Relaxed structures: Nb2Ni

Films of Nb2Ni were cut with (100) or (101) faces. Each has the bulk's composition, and bare surfaces. The in-plane lattice was held at the bulk's, and all atoms relaxed.

The (100) surface of Nb2Ni (I4/mcm), 12.3 Å film, relaxed in r2SCAN:
24
Lattice="6.2047 0 0 0 4.855 0 0 0 24.187" pbc="T T F"
Nb 5.2 0 6.728
Nb 1.005 2.427 6.728
Ni 3.102 1.214 7.38
Ni 3.102 3.641 7.38
Nb 0.989 0 8.422
Nb 5.216 2.427 8.422
Nb 4.09 0 9.541
Nb 2.114 2.427 9.541
Ni 0 1.214 10.551
Ni 0 3.641 10.551
Nb 2.111 0 11.527
Nb 4.093 2.427 11.527
Nb 5.214 0 12.66
Nb 0.991 2.427 12.66
Ni 3.102 1.214 13.636
Ni 3.102 3.641 13.636
Nb 0.988 0 14.646
Nb 5.217 2.427 14.646
Nb 4.091 0 15.765
Nb 2.114 2.427 15.765
Ni 0 1.214 16.807
Ni 0 3.641 16.807
Nb 2.097 0 17.459
Nb 4.107 2.427 17.459

The (100) surface of Nb2Ni (I4/mcm), 12.3 Å film, relaxed in PBEsol:
24
Lattice="6.1623 0 0 0 4.8168 0 0 0 24.187" pbc="T T F"
Nb 5.188 0 6.782
Nb 0.974 2.408 6.782
Ni 3.081 1.204 7.388
Ni 3.081 3.613 7.388
Nb 0.999 0 8.458
Nb 5.163 2.408 8.458
Nb 4.052 0 9.552
Nb 2.11 2.408 9.552
Ni 0 1.204 10.561
Ni 0 3.613 10.561
Nb 2.096 0 11.531
Nb 4.067 2.408 11.531
Nb 5.177 0 12.656
Nb 0.986 2.408 12.656
Ni 3.081 1.204 13.626
Ni 3.081 3.613 13.626
Nb 0.971 0 14.635
Nb 5.192 2.408 14.635
Nb 4.08 0 15.729
Nb 2.082 2.408 15.729
Ni 0 1.204 16.799
Ni 0 3.613 16.799
Nb 2.107 0 17.405
Nb 4.055 2.408 17.405

The (100) surface of Nb2Ni (I4/mcm), 12.3 Å film, relaxed in r2SCAN+rVV10:
24
Lattice="6.1884 0 0 0 4.8416 0 0 0 24.187" pbc="T T F"
Nb 5.186 0 6.732
Nb 1.003 2.421 6.732
Ni 3.094 1.21 7.389
Ni 3.094 3.631 7.389
Nb 0.987 0 8.431
Nb 5.201 2.421 8.431
Nb 4.078 0 9.548
Nb 2.11 2.421 9.548
Ni 0 1.21 10.553
Ni 0 3.631 10.553
Nb 2.106 0 11.529
Nb 4.082 2.421 11.529
Nb 5.2 0 12.658
Nb 0.988 2.421 12.658
Ni 3.094 1.21 13.634
Ni 3.094 3.631 13.634
Nb 0.984 0 14.639
Nb 5.204 2.421 14.639
Nb 4.081 0 15.756
Nb 2.107 2.421 15.756
Ni 0 1.21 16.798
Ni 0 3.631 16.798
Nb 2.091 0 17.455
Nb 4.097 2.421 17.455

The (101) surface of Nb2Ni (I4/mcm), 11.4 Å film, relaxed in r2SCAN:
18
Lattice="5.0142 -0.0003 0 -1.1749 4.8746 0 0 0 23.1889" pbc="T T F"
Nb 2.027 3.557 6.657
Ni 3.248 1.29 6.826
Nb 0.738 0.614 7.258
Nb -0.437 3.067 8.357
Ni 2.062 2.298 8.735
Nb 3.345 0.059 9.065
Nb 0.775 0.615 10.288
Ni 0.911 3.228 10.638
Nb 3.433 2.528 10.989
Nb 2.212 4.873 12.2
Ni -0.279 4.173 12.551
Nb 1.031 1.911 12.901
Nb 3.475 2.468 14.124
Ni 4.758 0.228 14.454
Nb 1.068 4.334 14.832
Nb 1.068 1.912 15.931
Ni 3.572 1.237 16.363
Nb 3.618 3.843 16.532

The (101) surface of Nb2Ni (I4/mcm), 11.4 Å film, relaxed in PBEsol:
18
Lattice="4.9787 0.0006 0 -1.1657 4.8403 0 0 0 23.1889" pbc="T T F"
Nb 1.981 3.552 6.694
Ni 3.227 1.304 6.853
Nb 0.733 0.61 7.288
Nb -0.439 3.047 8.382
Ni 2.045 2.281 8.757
Nb 3.317 0.06 9.082
Nb 0.766 0.614 10.296
Ni 0.902 3.208 10.646
Nb 3.408 2.507 10.994
Nb 3.364 0.003 12.195
Ni -0.274 4.142 12.543
Nb 1.028 1.896 12.893
Nb 3.456 2.45 14.106
Ni 4.728 0.229 14.432
Nb 1.067 4.302 14.807
Nb 1.061 1.899 15.901
Ni 3.545 1.206 16.336
Nb 3.625 3.798 16.495

The (101) surface of Nb2Ni (I4/mcm), 11.4 Å film, relaxed in r2SCAN+rVV10:
18
Lattice="5.0008 -0.0002 0 -1.1717 4.8616 0 0 0 23.1889" pbc="T T F"
Nb 2.013 3.546 6.659
Ni 3.24 1.289 6.835
Nb 0.736 0.613 7.261
Nb -0.437 3.057 8.366
Ni 2.056 2.292 8.741
Nb 3.336 0.058 9.071
Nb 0.772 0.615 10.291
Ni 0.908 3.221 10.64
Nb 3.423 2.52 10.99
Nb 3.379 0 12.198
Ni -0.278 4.161 12.549
Nb 1.029 1.905 12.898
Nb 3.466 2.462 14.118
Ni 4.747 0.228 14.448
Nb 1.067 4.324 14.823
Nb 1.066 1.907 15.928
Ni 3.562 1.231 16.354
Nb 3.618 3.835 16.53
